Computed properties of ScFe2GeC (Cmcm)

ScFe2GeC was modelled from ScFe2SiC (Cmcm; itself a constructed crystal) by replacing Si by Ge.

Method
The geometry is from r2SCAN (500 eV cutoff) under symmetry constraints. Values from the hybrid HSE06 and PBEsol follow a separate relaxation.

Computing times, on virtual CPUs of a shared AMD EPYC server
Method | k-points | One run
r2SCAN | 9×9×5 | 2.3 min on 1 CPU
PBEsol | 9×9×5 | 78 s on 1 CPU
HSE06 | 9×9×5 | 64 s on 16 CPUs
One run is the wall time to compute the 10-atom cell from scratch, at fixed geometry with those k-points, plus any analysis of its bands, orbitals and charges, which differs between methods.

r2SCAN tends to overstate a metal's moments. The formation energy's elemental references include diamond-cubic C. HSE06 tends to make a metal's bands too wide and its moments too large, so a GGA is often nearer to measurement. The density of states is a broadened average over interpolated bands, and can be 20% or more from the value at the Fermi level itself. The spins were started parallel, and another order may lie lower.

Structure
data_ScFe2GeC
_symmetry_space_group_name_H-M 'Cmcm'
_symmetry_Int_Tables_number 63
_cell_length_a 3.415
_cell_length_b 10.686
_cell_length_c 6.987
_cell_angle_alpha 90
_cell_angle_beta 90
_cell_angle_gamma 90
loop_
_atom_site_label
_atom_site_fract_x
_atom_site_fract_y
_atom_site_fract_z
C1 0 0 0
Ge1 0 0.2618 0.25
Sc1 0 0.5357 0.25
Fe1 0 0.16 0.5497

Stability
At 0 K, PBEsol finds no imaginary vibration at the zone centre.

Properties
Property | r2SCAN | HSE06 | PBEsol
Formation energy (eV/atom) | −0.285 | n/a | −0.447
Spin moment per atom (μB) | 0.44 | 1.06 | 0.12
Volume per atom (Å³) | 12.75 | n/a | 12.38
Bulk modulus (GPa) | 166 | n/a | 185
Density of states within 0.4 eV of E_F (states/eV per atom) | 0.52 | 0.28 | 0.84
Shear modulus (GPa) | 70 | n/a | 68

It has no band gap in r2SCAN, and the states at the Fermi level are mainly Fe d. It has none in HSE06 either. The machine-learned potential SevenNet-l3i5 disagrees on the shear modulus, giving 48 GPa.